Relaxed structures: Fm-3m Al(111) on P-3m1 SrMg2Bi2(0001)

3 cells of Al(111) on 1 of SrMg2Bi2(0001), with [11-2] along [11-20]; the film is strained by −1.6% and −1.6% in the plane and +1.4% along its normal. The learned potential PET-MAD placed the film on the substrate, for up to three pairs of terminations. DFT then relaxed up to 6 Å on each side of the interface, with the rest of the substrate held and the rest of the film rigid, and the same atoms of each slab alone.

The interface (Al18Bi6Mg6Sr3), relaxed in r2SCAN+rVV10:
33
Lattice="4.7958 0 0 -2.3979 4.1533 0 0 0 50.4" pbc="T T F"
Mg 2.395 1.388 7.359
Bi 0 2.771 7.931
Sr 0.004 0.002 10.06
Bi 2.398 1.384 12.089
Mg 0 2.769 13.05
Mg 2.398 1.384 15.04
Bi 0 2.769 16.001
Sr 0 0 18.015
Bi 2.398 1.384 20.028
Mg 0 2.769 20.989
Mg 2.398 1.384 22.979
Bi 0 2.769 23.94
Sr 2.397 4.148 25.935
Bi 2.397 1.364 27.977
Mg -0.002 2.716 28.841
Al 2.351 2.091 31.062
Al -0.062 0.702 31.451
Al -0.057 3.499 31.545
Al 1.53 0.759 33.769
Al -0.885 2.111 33.759
Al 1.546 3.492 33.776
Al 3.133 0.734 36.119
Al 0.735 2.118 36.119
Al -1.663 3.503 36.119
Al -0.064 0.734 38.449
Al 2.333 2.118 38.449
Al -0.065 3.503 38.449
Al 1.54 0.729 40.772
Al -0.858 2.113 40.772
Al 1.54 3.498 40.772
Al 3.139 0.723 43.113
Al 0.741 2.107 43.113
Al -1.657 3.491 43.113

The strained slab of Fm-3m Al(111) alone (Al18), relaxed in r2SCAN+rVV10:
18
Lattice="4.7958 0 0 -2.3979 4.1533 0 0 0 25.6" pbc="T T F"
Al -0.073 0.742 6.972
Al 2.325 2.126 6.972
Al -0.073 3.511 6.972
Al 1.53 0.739 9.312
Al -0.868 2.124 9.312
Al 1.53 3.508 9.312
Al 3.127 0.741 11.635
Al 0.729 2.125 11.635
Al -1.669 3.51 11.635
Al -0.07 0.741 13.965
Al 2.328 2.125 13.965
Al -0.07 3.51 13.965
Al 1.534 0.736 16.288
Al -0.864 2.12 16.288
Al 1.534 3.505 16.288
Al 3.133 0.73 18.628
Al 0.735 2.114 18.628
Al -1.663 3.499 18.628
